Relaxed point defects in Pr12Ni5Tl (Immm)

Each is one defect in a periodic cell, named by the atoms that it adds and removes. Nearby atoms may have rearranged, and its site needn't be the most stable one. Unless it was free, the lattice is the bulk crystal's, which may come from another functional.

One interstitial N atom (NNi5Pr12Tl), relaxed in r2SCAN with the lattice free:
19
Lattice="-4.8374 -4.9587 -5.094 9.6951 9.941 -0.0427 0.1194 -10.0153 -10.2075" pbc="T T T"
Pr 4.868 -3.201 -13.384
N 2.454 -7.603 -12.852
Pr 0.066 -8.167 -12.375
Pr 1.916 -5.185 -12.166
Pr -2.95 -8.281 -10.264
Ni -0.04 -6.318 -10.284
Tl 4.873 -5.124 -10.304
Pr 6.772 -2.023 -10.216
Ni 4.806 -0.065 -9.08
Pr 1.852 -5.091 -8.484
Pr 2.935 -0.103 -7.012
Ni -0.015 -5.12 -6.413
Pr -1.982 -3.169 -5.28
Ni 4.827 1.125 -5.212
Pr 7.74 3.091 -5.231
Pr 2.873 -0.009 -3.328
Pr 4.724 2.973 -3.121
Pr -0.078 -1.993 -2.113
Ni 9.619 9.86 -0.119
